Relaxed structures from a DFT study of interstitial H near the interface of amorphous HfO2 on amorphous In2O3

They can include metastable forms and reference structures, such as a clean host or a free molecule. Learned potentials proposed many of the starting structures, and made any amorphous part.

A periodic cell (HHf40In52O158, charge -1), relaxed in r2SCAN:
251
Lattice="11 0 0 0 11 0 0 0 26.2338" pbc="T T T"
O 10.855 9.499 0.014
O 7.85 3.846 0.089
Hf 5.723 5.104 0.185
O 9.53 7.117 0.238
Hf 7.698 8.14 0.212
O 5.882 9.379 0.27
O 0.152 4.586 0.39
In 1.957 5.736 0.507
In 9.787 0.274 0.563
O 1.1 0.765 0.61
O 7.66 1.006 0.723
O 4.066 6.33 0.668
O 2.845 3.616 0.97
O 2.872 9.577 1.177
In 5.761 0.249 1.446
In 0.838 2.902 1.42
In 4.447 8.179 1.437
O 3.812 1.192 1.64
O 8.689 9.415 1.628
O 6.725 7.326 1.848
O 9.944 1.991 1.869
In 10.708 8.316 1.9
In 7.932 2.831 2.072
O 5.666 4.494 2.079
O 1.478 7.187 2.087
In 2.159 0.087 2.481
O 6.116 1.935 2.715
In 4.221 2.994 2.729
O 1.036 4.69 2.927
O 0.25 10.124 3.11
O 8.248 4.619 3.207
O 1.414 1.911 3.298
In 7.518 8.986 3.304
O 5.657 10.057 3.254
O 4.321 7.38 3.439
In 6.451 5.9 3.464
In 10.183 5.312 3.646
O 9.899 7.425 3.688
In 2.395 6.374 3.767
In 10.333 1.365 3.887
O 8.298 1.867 4.087
O 3.527 4.451 4.181
O 2.731 10.496 4.528
In 6.39 0.834 4.589
O 7.087 7.499 4.63
O 4.357 1.933 4.684
In 1.587 3.556 4.688
O 10.441 3.363 4.77
In 4.292 8.973 4.854
O 7.93 10.28 4.93
In 0.843 9.549 5.076
O 2.269 7.981 5.265
In 8.301 3.553 5.414
O 6.41 4.944 5.428
O 1.27 5.546 5.569
O 10.751 0.431 5.695
O 9.255 5.466 5.699
In 8.936 7.493 5.676
In 4.814 3.647 5.831
In 3.235 0.814 6.153
O 6.735 2.323 6.202
O 5.145 10.634 6.184
O 1.868 2.519 6.469
O 10.39 8.84 6.476
In 9.018 10.517 6.644
O 4.623 7.87 6.668
In 10.759 4.906 7.044
In 2.631 6.684 6.99
In 6.038 6.299 7.121
O 4.187 5.147 7.24
O 7.592 7.864 7.243
O 9.662 3.06 7.437
In 0.336 1.557 7.531
O 4.241 2.287 7.493
O 1.901 10.846 7.602
In 6.04 1.32 7.869
In 5.756 9.277 7.897
O 1.579 4.991 8.148
O 7.437 10.727 8.082
O 10.095 6.447 8.328
O 10.142 0.058 8.393
In 2.978 3.571 8.538
O 7.288 5.117 8.591
O 1.713 7.662 8.579
In 0.375 9.223 8.584
O 4.723 10.905 9.012
In 8.274 7.123 9.119
O 5.935 7.594 9.143
In 8.697 3.46 9.321
O 1.516 2.125 9.37
In 2.673 0.301 9.589
O 6.635 2.354 9.6
In 0.718 6.041 9.729
O 9.569 8.829 9.714
O 10.451 4.337 9.966
In 8.641 10.778 9.991
O 4.042 4.157 10.194
In 6.032 4.47 10.171
O 1.352 9.953 10.434
O 9.332 1.783 10.628
In 5.594 0.782 10.85
O 6.692 9.979 10.849
In 0.351 2.868 11.084
O 7.917 7.278 11.21
In 5.682 7.98 11.185
O 3.613 1.084 11.328
O 7.834 4.253 11.281
O 3.564 7.423 11.281
O 1.662 4.725 11.531
O 0.457 7.142 11.461
O 5.731 5.868 11.751
In 9.681 8.262 11.829
In 1.985 8.598 11.881
In 3.646 5.409 11.96
O 9.032 10.29 12.066
In 8.273 2.581 12.411
O 6.713 1.196 12.504
O 0.97 1.612 12.754
In 7.671 5.825 12.768
O 10.217 3.689 12.858
In 3.054 2.216 12.994
In 0.223 5.514 12.967
O 4.415 3.714 13.136
O 5.817 8.687 13.195
In 7.186 10.264 13.225
O 0.196 9.059 13.292
O 9.491 6.793 13.425
In 10.458 10.997 13.367
O 3.11 9.116 13.556
O 9.254 1.597 14.015
O 7.19 3.546 14.142
O 1.545 4.018 14.247
O 3.975 6.116 14.175
O 3.647 1.052 14.599
Hf 0.112 2.695 14.607
O 6.707 6.064 14.598
O 0.778 6.507 14.743
Hf 4.508 8.134 14.724
O 8.746 9.352 14.676
Hf 5.372 4.372 14.812
In 2.236 10.485 14.825
O 6.882 0.401 15.144
O 0.491 0.594 15.143
Hf 10.432 8.068 15.143
Hf 2.412 5.559 15.532
Hf 7.916 2.265 15.599
O 9.663 3.688 15.638
O 1.182 8.899 15.716
O 6.154 8.479 15.845
O 3.571 3.911 15.939
O 3.847 9.808 16.084
Hf 4.914 0.673 16.2
O 5.879 2.663 16.238
O 9.216 6.587 16.271
O 3.321 7.243 16.333
Hf 7.13 6.893 16.461
Hf 8.076 10.137 16.49
O 9.121 0.902 16.589
O 0.877 2.503 16.605
O 5.672 5.414 16.718
O 10.043 9.45 16.908
Hf 9.374 4.789 17.282
Hf 0.068 0.826 17.413
O 1.713 5.118 17.373
Hf 2.251 8.588 17.38
O 8.011 3.287 17.458
O 6.24 10.783 17.483
O 3.648 1.228 17.627
Hf 2.551 3.189 17.666
O 7.841 8.434 17.742
O 1.498 10.482 17.878
Hf 6.217 4.043 18.009
O 0.637 7.545 18.107
O 7.636 5.666 18.245
O 4.379 3.498 18.57
O 10.583 4.51 18.784
Hf 9.913 8.685 18.823
O 8.469 10.441 18.817
O 1.482 1.744 18.956
O 10.066 1.619 19.051
Hf 6.562 9.724 19.123
O 3.153 9.12 19.171
O 5.82 7.883 19.298
Hf 2.914 0.22 19.376
Hf 1.177 5.893 19.364
O 2.11 3.968 19.644
O 3.108 6.357 19.561
O 9.004 7.285 19.907
O 4.948 10.739 19.925
Hf 0.223 2.991 20.146
O 6.115 4.516 20.087
Hf 7.121 6.454 20.217
O 10.477 9.976 20.254
Hf 8.921 0.651 20.439
Hf 4.013 7.758 20.469
O 7.181 1.825 20.576
Hf 4.086 3.698 20.559
O 0.447 7.497 20.614
O 3.655 1.738 20.771
O 7.177 10.258 21.063
O 0.257 4.985 21.174
O 1.895 10.815 21.201
O 9.553 2.549 21.349
O 8.417 5.179 21.271
O 5.473 6.76 21.454
Hf 5.605 0.806 21.563
Hf 0.822 9.162 21.724
Hf 7.421 3.529 21.811
Hf 9.854 6.596 21.843
O 1.11 2.568 21.985
O 3.192 4.714 22.028
O 7.787 7.606 22.026
O 2.749 8.149 21.982
O 5.37 2.856 22.132
O 9.267 0.186 22.393
O 9.986 8.595 22.637
O 4.209 10.946 22.726
Hf 2.398 1.087 22.849
Hf 8.034 9.597 22.893
Hf 1.268 4.505 22.996
O 6.396 4.848 23.14
O 0.634 6.555 23.167
Hf 10.134 1.869 23.33
Hf 6.397 6.84 23.372
O 6.721 0.389 23.509
O 8.102 2.822 23.512
O 6.167 8.87 23.624
Hf 4.417 4.375 23.705
O 0.708 0.694 23.771
O 4.465 6.503 23.794
O 1.158 9.113 23.805
O 3.021 2.804 23.899
O 9.232 6.337 23.913
Hf 2.589 7.346 23.923
O 10.695 3.754 23.984
O 2.398 5.294 24.491
Hf 4.969 10.255 24.504
Hf 10.471 7.931 24.669
O 3.036 0.354 24.85
O 8.589 9.06 24.815
O 3.542 8.853 24.927
O 9.273 1.294 25.062
Hf 7.218 1.885 25.099
O 5.578 3.315 25.275
In 9.475 4.876 25.442
H 4.204 4.903 25.456
O 6.781 6.569 25.456
O 1.319 7.478 25.61
O 5.412 0.882 25.654
Hf 1.817 9.962 25.676
In 3.598 2.11 25.891

A periodic cell (HHf40In52O158, charge -1), relaxed in r2SCAN:
251
Lattice="11 0 0 0 11 0 0 0 26.2338" pbc="T T T"
O 5.945 9.44 0.146
O 9.568 7.101 0.183
Hf 7.74 8.147 0.173
O 0.036 4.544 0.375
Hf 6.115 5.17 0.356
In 1.878 5.651 0.446
O 4.225 6.431 0.361
In 9.873 0.21 0.646
O 1.09 0.773 0.577
O 7.733 0.949 0.741
O 2.729 3.669 0.966
O 2.913 9.594 1.096
In 5.742 0.295 1.377
In 0.78 2.898 1.447
In 4.527 8.258 1.516
O 3.793 1.245 1.584
O 6.633 7.067 1.581
O 8.701 9.35 1.594
In 10.799 8.231 1.849
O 9.908 1.963 1.925
O 1.63 7.13 1.969
In 7.927 2.809 2.13
O 5.581 4.519 2.136
In 2.152 0.081 2.445
O 6.116 1.886 2.706
In 4.2 2.995 2.73
O 8.215 4.772 2.839
O 0.97 4.669 2.903
O 5.524 9.823 2.956
O 0.266 10.062 2.98
O 1.374 1.891 3.288
In 7.536 9.177 3.293
O 4.368 7.261 3.406
In 6.401 5.941 3.497
In 10.091 5.275 3.562
In 2.374 6.339 3.738
O 10.09 7.404 3.684
In 10.28 1.463 3.975
O 8.249 2.095 4.183
O 3.51 4.44 4.162
O 7.199 7.576 4.461
O 2.699 10.508 4.483
In 6.356 0.975 4.683
O 4.363 1.956 4.684
In 1.601 3.544 4.657
In 4.248 8.952 4.808
O 10.461 3.417 4.862
O 7.887 10.479 4.859
In 0.793 9.518 4.978
O 2.269 7.983 5.173
O 6.411 4.973 5.436
O 1.339 5.55 5.54
O 9.212 5.473 5.598
In 8.967 7.496 5.628
O 10.709 0.413 5.679
In 8.268 3.583 5.685
In 4.781 3.674 5.862
In 3.213 0.797 6.15
O 5.11 10.605 6.093
O 6.67 2.372 6.331
O 1.847 2.5 6.433
O 10.374 8.858 6.443
O 4.6 7.86 6.634
In 8.969 10.495 6.648
In 10.802 4.889 6.88
In 2.643 6.7 6.942
O 4.163 5.155 7.249
In 6.008 6.303 7.18
O 7.57 7.893 7.154
In 0.322 1.571 7.527
O 4.191 2.277 7.515
O 9.655 3.129 7.497
O 1.88 10.872 7.634
In 5.707 9.314 7.851
In 6.004 1.371 8.013
O 1.53 4.989 8.129
O 7.399 10.74 8.089
O 9.971 6.317 8.223
O 10.104 0.094 8.385
O 1.659 7.695 8.479
In 0.426 9.343 8.533
In 2.953 3.598 8.564
O 7.293 5.113 8.613
In 8.245 7.192 9.061
O 5.963 7.63 9.106
O 4.7 10.898 9.05
O 1.477 2.147 9.366
In 8.829 3.65 9.407
In 2.675 0.351 9.628
In 0.599 6.168 9.56
O 9.634 8.805 9.664
O 6.566 2.338 9.756
In 8.632 10.798 9.987
O 4.048 4.274 10.15
In 6.055 4.427 10.201
O 10.538 4.481 10.248
O 1.371 9.95 10.438
O 9.362 1.843 10.62
O 6.674 9.99 10.894
In 5.539 0.791 10.963
In 0.373 2.79 11.123
O 7.963 7.309 11.175
In 5.705 7.991 11.163
O 7.873 4.264 11.323
O 3.603 7.412 11.254
O 3.561 1.179 11.375
O 0.586 7.025 11.445
O 5.781 5.89 11.737
In 9.774 8.224 11.76
O 1.872 4.32 11.853
In 2.032 8.583 11.854
In 3.705 5.414 11.957
O 9.074 10.251 12.026
In 8.294 2.565 12.431
O 6.761 1.163 12.553
In 7.71 5.872 12.737
O 0.93 1.518 12.81
O 10.238 3.623 12.938
In 0.272 5.413 12.896
In 2.958 2.411 13.011
O 4.541 3.707 13.13
O 5.858 8.635 13.208
O 0.229 9.009 13.249
In 7.229 10.216 13.193
O 9.561 6.771 13.38
In 10.467 10.948 13.367
O 3.149 9.102 13.537
O 9.241 1.527 14.04
O 7.234 3.506 14.178
O 4.002 6.099 14.169
O 1.581 3.89 14.395
O 3.631 1.103 14.584
Hf 0.104 2.614 14.646
O 6.766 6.036 14.586
O 0.829 6.437 14.679
Hf 4.535 8.112 14.71
O 8.78 9.3 14.666
Hf 5.433 4.341 14.798
In 2.26 10.496 14.764
O 6.885 0.347 15.15
Hf 10.48 7.994 15.075
O 0.479 0.518 15.191
Hf 2.452 5.516 15.519
Hf 7.926 2.213 15.612
O 9.669 3.626 15.671
O 1.209 8.857 15.668
O 6.181 8.441 15.859
O 3.629 3.887 15.956
O 3.86 9.792 16.047
Hf 4.922 0.654 16.144
O 5.902 2.624 16.252
O 9.266 6.547 16.26
O 3.359 7.205 16.337
Hf 7.17 6.855 16.435
Hf 8.09 10.087 16.464
O 9.116 0.849 16.609
O 0.868 2.433 16.659
O 5.713 5.398 16.713
O 10.082 9.447 16.91
Hf 9.4 4.747 17.283
Hf 2.276 8.562 17.329
Hf 0.064 0.736 17.409
O 1.737 5.074 17.363
O 8.03 3.248 17.485
O 6.244 10.737 17.469
O 3.664 1.195 17.606
Hf 2.573 3.131 17.626
O 7.882 8.395 17.747
O 1.538 10.435 17.869
Hf 6.237 4.01 17.99
O 0.678 7.507 18.091
O 7.667 5.636 18.237
O 4.402 3.457 18.554
O 10.612 4.476 18.79
Hf 9.937 8.638 18.779
O 8.484 10.405 18.829
O 10.073 1.589 19.046
O 1.502 1.675 18.985
O 3.194 9.056 19.149
Hf 6.586 9.7 19.098
Hf 2.932 0.177 19.333
Hf 1.22 5.845 19.329
O 5.862 7.852 19.325
O 2.131 3.909 19.623
O 3.173 6.249 19.561
O 9.077 7.199 19.877
O 4.966 10.736 19.884
Hf 0.248 2.944 20.12
O 6.141 4.486 20.073
Hf 7.164 6.414 20.177
O 10.527 9.932 20.209
Hf 8.938 0.631 20.425
Hf 4.047 7.689 20.437
Hf 4.093 3.713 20.511
O 7.212 1.833 20.595
O 0.523 7.44 20.604
O 3.704 1.733 20.75
O 7.176 10.281 21.056
O 0.298 4.928 21.175
O 1.964 10.779 21.196
O 8.435 5.147 21.275
O 9.591 2.513 21.356
Hf 5.6 0.814 21.476
O 5.487 6.667 21.463
Hf 0.858 9.133 21.67
Hf 7.452 3.514 21.835
Hf 9.92 6.544 21.795
O 1.121 2.502 21.983
O 3.202 4.748 21.995
O 7.815 7.608 21.959
O 2.797 8.113 21.951
O 5.374 2.882 22.148
O 9.339 0.141 22.365
O 10.035 8.542 22.589
O 4.303 10.976 22.729
Hf 2.473 1.064 22.822
Hf 8.069 9.567 22.854
Hf 1.327 4.448 22.994
O 6.452 4.813 23.189
O 0.699 6.485 23.157
Hf 10.239 1.81 23.291
Hf 6.471 6.84 23.32
O 8.194 2.808 23.538
O 6.855 0.315 23.59
Hf 4.451 4.404 23.627
O 6.167 8.858 23.558
O 0.803 0.633 23.783
O 3.022 2.819 23.822
O 9.277 6.294 23.837
O 1.187 9.069 23.761
O 4.532 6.487 23.911
Hf 2.602 7.338 23.87
O 10.757 3.688 23.986
O 2.511 5.245 24.509
Hf 5.048 10.29 24.524
Hf 10.507 7.903 24.63
O 3.568 8.878 24.832
O 8.623 9.01 24.753
O 3.13 0.389 24.857
O 9.382 1.158 25.049
Hf 7.431 1.726 25.067
In 9.457 4.837 25.34
O 6.942 6.572 25.327
O 5.026 3.886 25.503
O 5.475 1.12 25.588
H 4.3 6.679 25.644
O 1.354 7.418 25.553
Hf 1.853 9.991 25.603
In 3.546 2.214 25.876
O 7.734 3.79 26.21
O 10.908 9.458 26.2

A periodic cell (HHf40In52O158, charge +1), relaxed in HSE06:
251
Lattice="11 0 0 0 11 0 0 0 26.2338" pbc="T T T"
O 10.877 9.487 0.05
Hf 7.68 8.141 0.201
O 5.85 9.488 0.213
Hf 5.436 5.568 0.324
O 9.49 7.196 0.341
O 10.959 4.533 0.466
In 9.818 0.218 0.61
O 1.077 0.807 0.554
In 1.777 5.646 0.631
O 7.741 0.843 0.722
O 3.78 6.547 0.675
O 2.699 3.65 0.98
O 2.73 9.575 1.186
In 0.762 2.814 1.297
In 5.756 0.366 1.362
O 3.797 1.266 1.59
In 4.474 8.393 1.555
O 6.407 7.223 1.659
H 1.964 8.269 1.727
O 8.555 9.349 1.712
O 9.9 1.946 1.868
In 7.95 2.869 2.015
In 10.511 8.401 1.95
O 5.56 4.62 2.075
O 1.447 7.522 2.129
In 2.121 0.164 2.448
O 6.134 2.002 2.638
In 4.204 3.068 2.689
O 8.294 4.771 2.869
O 1.118 5.048 2.857
O 5.494 10.037 3.052
O 0.15 10.245 3.077
O 1.381 2.023 3.208
In 6.567 5.881 3.422
In 7.368 9.191 3.37
O 4.152 7.556 3.478
In 10.153 5.334 3.552
O 10.06 7.434 3.763
In 10.301 1.469 3.89
In 2.349 6.507 3.857
O 8.268 2.091 4.113
O 3.513 4.493 4.166
O 7.209 7.528 4.458
O 2.612 10.605 4.5
In 6.347 1.042 4.594
O 4.383 2.016 4.644
O 10.486 3.477 4.622
In 1.595 3.652 4.61
In 4.132 9.08 4.922
O 7.787 10.494 4.91
In 0.736 9.637 5.041
O 2.166 8.095 5.34
O 6.436 4.996 5.398
In 8.324 3.584 5.587
O 9.272 5.464 5.641
O 1.328 5.586 5.601
O 10.64 0.506 5.675
In 8.962 7.482 5.651
In 4.789 3.748 5.81
In 3.185 0.906 6.125
O 5.034 10.685 6.126
O 6.697 2.397 6.26
O 1.788 2.539 6.364
O 10.291 8.929 6.428
In 8.939 10.571 6.635
O 4.59 7.933 6.676
In 10.794 4.969 7.021
In 2.627 6.754 7.036
O 4.189 5.226 7.222
In 6.012 6.349 7.155
O 7.577 7.841 7.163
O 4.186 2.374 7.444
O 9.654 3.141 7.395
In 0.325 1.584 7.52
O 1.861 10.92 7.6
In 5.972 1.394 7.902
In 5.69 9.351 7.902
O 7.364 10.77 8.032
O 1.586 5.038 8.161
O 10.069 6.456 8.295
O 10.091 0.114 8.366
In 2.971 3.625 8.571
O 7.28 5.137 8.603
O 1.642 7.712 8.567
In 0.359 9.308 8.589
O 4.683 10.973 8.987
In 8.266 7.177 9.076
O 5.952 7.661 9.105
O 1.507 2.175 9.348
In 8.703 3.502 9.343
In 2.651 0.359 9.599
O 6.606 2.375 9.62
In 0.679 6.078 9.717
O 9.56 8.87 9.682
O 10.459 4.351 9.954
In 8.609 10.801 9.99
O 4.058 4.212 10.178
In 6.045 4.478 10.189
O 1.371 9.979 10.427
O 9.311 1.809 10.608
O 6.679 10.004 10.773
In 5.587 0.791 10.874
In 0.359 2.905 11.092
O 7.935 7.301 11.166
In 5.684 7.996 11.162
O 3.618 1.126 11.321
O 7.835 4.252 11.307
O 3.577 7.432 11.26
O 0.458 7.167 11.442
O 1.662 4.755 11.529
O 5.741 5.897 11.724
In 9.691 8.274 11.807
In 2 8.601 11.854
In 3.656 5.421 11.958
O 9.036 10.283 12.056
In 8.279 2.575 12.427
O 6.754 1.155 12.492
O 0.978 1.613 12.724
In 7.678 5.868 12.723
O 10.237 3.686 12.86
In 3.065 2.202 13.029
In 0.232 5.514 12.955
O 4.422 3.705 13.112
O 5.823 8.701 13.165
In 7.212 10.246 13.242
In 10.497 0.003 13.318
O 0.2 9.062 13.285
O 9.506 6.791 13.385
O 3.104 9.09 13.541
O 9.283 1.571 14.005
O 7.188 3.449 14.162
O 1.579 3.97 14.24
O 3.981 6.094 14.161
O 3.656 1.009 14.603
Hf 0.13 2.67 14.596
O 6.742 5.988 14.56
O 0.786 6.459 14.737
Hf 4.509 8.107 14.705
O 8.735 9.292 14.673
Hf 5.403 4.318 14.794
In 2.249 10.432 14.834
O 0.521 0.561 15.118
Hf 10.442 8.037 15.116
O 6.905 0.354 15.153
Hf 2.433 5.517 15.521
Hf 7.947 2.207 15.613
O 9.682 3.633 15.654
O 1.192 8.848 15.73
O 6.169 8.4 15.815
O 3.599 3.871 15.932
O 3.866 9.761 16.073
Hf 4.934 0.624 16.197
O 5.908 2.603 16.265
O 9.232 6.526 16.269
O 3.333 7.207 16.319
Hf 7.154 6.827 16.427
Hf 8.087 10.069 16.482
O 9.153 0.822 16.585
O 0.903 2.458 16.601
O 5.716 5.35 16.688
O 10.031 9.333 16.895
Hf 9.399 4.737 17.292
Hf 0.104 0.779 17.39
O 1.759 5.07 17.381
Hf 2.265 8.531 17.39
O 8.041 3.235 17.47
O 6.254 10.703 17.472
O 3.67 1.169 17.629
Hf 2.583 3.134 17.641
O 7.81 8.362 17.761
O 1.524 10.422 17.882
Hf 6.244 3.986 17.994
O 7.646 5.612 18.248
O 0.667 7.492 18.163
O 4.407 3.442 18.566
O 10.619 4.446 18.792
Hf 9.901 8.601 18.807
O 8.487 10.359 18.818
O 1.513 1.678 18.948
O 10.101 1.532 19.042
Hf 6.574 9.657 19.115
O 3.178 9.036 19.209
Hf 2.93 0.149 19.37
Hf 1.216 5.82 19.377
O 5.841 7.829 19.429
O 2.139 3.89 19.644
O 3.149 6.27 19.61
O 9.056 7.171 19.919
O 4.977 10.715 19.909
Hf 0.252 2.914 20.128
O 6.144 4.451 20.091
Hf 7.147 6.379 20.23
O 10.5 9.856 20.258
Hf 8.964 0.562 20.427
Hf 4.097 3.654 20.529
Hf 4.023 7.671 20.542
O 7.229 1.767 20.616
O 0.511 7.385 20.689
O 3.672 1.685 20.796
O 7.2 10.206 21.056
O 0.291 4.878 21.2
O 1.936 10.716 21.219
O 9.618 2.432 21.342
O 8.434 5.107 21.309
Hf 5.644 0.749 21.529
O 5.47 6.629 21.554
Hf 7.448 3.465 21.837
Hf 0.842 9.067 21.751
Hf 9.911 6.5 21.854
O 1.107 2.437 22.003
O 3.21 4.693 22.005
O 7.812 7.543 22.03
O 5.387 2.828 22.147
O 2.78 8.036 22.091
O 9.347 0.071 22.374
O 10.016 8.475 22.669
O 4.274 10.911 22.731
Hf 2.502 1.04 22.803
Hf 8.052 9.518 22.879
Hf 1.334 4.415 23.022
O 6.466 4.749 23.222
O 0.657 6.413 23.232
Hf 10.265 1.731 23.265
Hf 6.479 6.77 23.399
O 6.798 0.276 23.512
O 8.249 2.737 23.499
Hf 4.447 4.365 23.632
O 6.162 8.799 23.641
O 0.856 0.531 23.815
O 3.029 2.783 23.825
O 1.129 8.967 23.874
O 10.802 3.581 24.037
O 9.238 6.224 23.958
O 4.573 6.395 24.083
Hf 2.607 7.268 24.052
O 2.505 5.186 24.519
Hf 5.032 10.276 24.532
Hf 10.461 7.821 24.727
O 8.581 8.976 24.808
O 3.165 0.409 24.895
O 3.495 8.911 24.917
O 9.393 1.064 24.999
Hf 7.469 1.716 25.074
In 9.424 4.637 25.299
O 4.962 3.903 25.547
O 6.861 6.543 25.46
Hf 1.779 10.086 25.529
O 5.506 1.127 25.565
O 1.25 7.277 25.66
In 3.587 2.231 25.87
O 7.909 3.495 26.159

A periodic cell (HHf40In52O158, charge -1), relaxed in HSE06:
251
Lattice="11 0 0 0 11 0 0 0 26.2338" pbc="T T T"
O 10.895 9.446 0.047
O 9.441 7.025 0.107
Hf 7.703 8.078 0.211
O 5.829 9.445 0.242
Hf 5.435 5.54 0.298
O 1.129 0.845 0.475
O 10.99 4.561 0.464
In 9.922 0.232 0.626
O 3.754 6.51 0.581
O 7.796 0.815 0.757
In 1.703 5.776 0.788
O 2.763 3.667 0.951
O 2.823 9.694 1.106
In 0.842 2.858 1.293
In 5.793 0.308 1.407
In 4.345 8.323 1.456
O 3.842 1.26 1.581
O 6.405 7.123 1.582
O 8.643 9.229 1.671
O 9.976 2.014 1.82
In 7.97 2.747 2.004
In 10.658 8.434 2.045
O 5.519 4.643 2.064
O 1.43 7.411 2.22
In 2.177 0.179 2.433
H 9.726 6.629 2.444
O 6.12 2.023 2.629
In 4.207 3.069 2.679
O 1.149 4.881 2.874
O 0.189 10.471 2.91
O 1.466 2.035 3.205
O 8.139 4.489 3.191
O 5.786 10.169 3.226
In 10.13 5.236 3.411
In 6.513 5.915 3.42
O 4.211 7.589 3.436
In 7.724 9.231 3.512
In 10.388 1.4 3.84
In 2.368 6.509 3.847
O 8.326 1.836 4.044
O 9.995 8.476 4.143
O 3.55 4.515 4.176
O 7.334 7.48 4.417
O 2.598 10.566 4.497
In 6.338 0.942 4.555
O 4.364 1.994 4.64
O 10.463 3.424 4.604
In 1.617 3.644 4.602
In 4.158 9.088 4.903
In 0.639 9.567 4.999
O 7.733 10.42 5.178
In 8.297 3.594 5.301
O 2.186 8.091 5.343
O 6.406 5.044 5.426
O 9.368 5.533 5.479
O 1.347 5.589 5.576
O 10.714 0.48 5.682
In 4.807 3.734 5.794
In 9.034 7.533 5.777
In 3.168 0.898 6.112
O 6.723 2.412 6.165
O 5.002 10.687 6.184
O 1.812 2.571 6.377
O 4.608 7.933 6.659
O 10.387 8.968 6.72
In 9.021 10.607 6.723
In 10.783 4.945 6.924
In 2.62 6.765 7.024
In 6.005 6.353 7.143
O 4.167 5.226 7.231
O 7.556 7.86 7.183
O 4.214 2.386 7.438
O 9.689 3.161 7.404
In 0.345 1.627 7.526
O 1.895 10.978 7.658
In 6.016 1.422 7.85
In 5.709 9.38 7.874
O 1.538 5.031 8.139
O 7.388 10.804 8.116
O 10.004 6.42 8.212
O 10.117 0.21 8.445
In 2.986 3.668 8.53
O 7.273 5.185 8.619
O 1.662 7.709 8.59
In 0.406 9.359 8.599
O 4.72 0.02 9.017
In 8.252 7.211 9.081
O 5.942 7.72 9.119
In 8.724 3.548 9.314
O 1.522 2.232 9.365
In 2.68 0.418 9.619
O 6.636 2.416 9.581
In 0.617 6.12 9.642
O 9.577 8.888 9.698
In 8.623 10.84 10.007
O 10.419 4.437 10.058
O 4.062 4.23 10.164
In 6.05 4.492 10.184
O 1.402 10.014 10.441
O 9.329 1.861 10.626
In 5.601 0.848 10.855
O 6.68 10.033 10.872
In 0.37 2.931 11.086
O 7.933 7.331 11.17
In 5.673 8.027 11.166
O 3.631 1.174 11.347
O 7.828 4.279 11.315
O 3.58 7.441 11.267
O 0.464 7.164 11.413
O 1.69 4.723 11.574
O 5.741 5.923 11.715
In 9.699 8.291 11.798
In 2.001 8.603 11.84
In 3.664 5.427 11.944
O 9.051 10.308 12.058
In 8.304 2.61 12.426
O 6.762 1.212 12.48
O 0.968 1.612 12.717
In 7.675 5.894 12.711
O 10.249 3.697 12.888
In 0.229 5.527 12.912
In 3.047 2.252 13.051
O 4.456 3.714 13.104
O 5.826 8.698 13.184
In 7.197 10.273 13.193
In 10.522 0.018 13.296
O 0.205 9.064 13.27
O 9.513 6.802 13.371
O 3.105 9.09 13.533
O 9.289 1.572 14.002
O 7.209 3.468 14.174
O 1.626 3.914 14.242
O 3.987 6.093 14.153
O 3.655 1.015 14.597
Hf 0.134 2.665 14.598
O 6.746 6.002 14.551
O 0.791 6.435 14.709
Hf 4.511 8.103 14.699
O 8.736 9.268 14.666
Hf 5.416 4.324 14.785
In 2.255 10.432 14.825
O 6.911 0.347 15.128
O 0.524 0.553 15.111
Hf 10.446 8.031 15.103
Hf 2.439 5.505 15.504
Hf 7.952 2.203 15.604
O 9.692 3.629 15.658
O 1.202 8.834 15.71
O 6.154 8.393 15.827
O 3.619 3.871 15.926
O 3.868 9.757 16.061
Hf 4.938 0.622 16.184
O 5.913 2.593 16.251
O 9.244 6.525 16.252
O 3.332 7.194 16.311
Hf 7.161 6.83 16.419
Hf 8.097 10.065 16.462
O 9.156 0.82 16.575
O 0.905 2.442 16.599
O 5.721 5.352 16.678
O 10.048 9.348 16.884
Hf 9.399 4.738 17.286
Hf 0.104 0.765 17.39
O 1.751 5.056 17.353
Hf 2.269 8.52 17.381
O 8.043 3.23 17.462
O 6.267 10.708 17.455
O 3.67 1.158 17.612
Hf 2.585 3.125 17.63
O 7.828 8.366 17.735
O 1.526 10.41 17.868
Hf 6.246 3.982 17.98
O 0.667 7.482 18.132
O 7.649 5.612 18.226
O 4.414 3.421 18.543
O 10.622 4.439 18.773
Hf 9.917 8.606 18.8
O 8.498 10.357 18.806
O 1.518 1.665 18.94
O 10.106 1.532 19.032
Hf 6.584 9.658 19.101
O 3.188 9.036 19.186
Hf 2.937 0.139 19.367
Hf 1.219 5.815 19.36
O 5.844 7.83 19.387
O 2.146 3.885 19.611
O 3.144 6.289 19.559
O 9.054 7.175 19.881
O 4.987 10.706 19.894
Hf 0.261 2.91 20.12
O 6.142 4.444 20.062
Hf 7.144 6.38 20.213
O 10.511 9.864 20.244
Hf 8.969 0.56 20.424
Hf 4.115 3.619 20.514
Hf 4.029 7.664 20.522
O 7.234 1.759 20.588
O 0.513 7.389 20.653
O 3.67 1.662 20.782
O 7.21 10.205 21.038
O 0.3 4.88 21.165
O 8.439 5.095 21.25
O 1.946 10.703 21.201
O 9.619 2.439 21.33
Hf 5.658 0.729 21.534
O 5.475 6.63 21.514
Hf 0.859 9.056 21.746
Hf 7.462 3.452 21.816
Hf 9.899 6.497 21.823
O 3.214 4.664 21.947
O 1.111 2.442 21.986
O 7.805 7.553 21.975
O 5.398 2.802 22.113
O 2.783 8.014 22.064
O 9.343 0.081 22.367
O 10.017 8.484 22.636
O 4.283 10.884 22.714
Hf 2.51 1.03 22.802
Hf 8.053 9.52 22.877
Hf 1.322 4.415 23.004
O 6.463 4.744 23.15
O 0.635 6.415 23.206
Hf 10.261 1.748 23.273
Hf 6.511 6.755 23.381
O 6.798 0.265 23.495
O 8.221 2.696 23.478
Hf 4.439 4.367 23.602
O 6.168 8.787 23.617
O 0.85 0.546 23.785
O 3.042 2.769 23.804
O 9.187 6.214 23.831
O 1.155 8.977 23.846
O 10.772 3.615 24.02
O 4.593 6.392 24.035
Hf 2.616 7.256 24.047
O 2.537 5.182 24.422
Hf 5.049 10.26 24.536
Hf 10.455 7.821 24.682
O 8.57 8.971 24.791
O 3.187 0.4 24.852
O 3.521 8.887 24.906
O 9.405 1.051 25.002
Hf 7.496 1.721 25.1
In 9.431 4.77 25.35
O 6.856 6.5 25.411
O 5.014 3.863 25.487
O 5.551 1.082 25.589
O 1.249 7.268 25.617
Hf 1.806 10.076 25.551
In 3.62 2.21 25.864
O 7.951 3.5 26.163
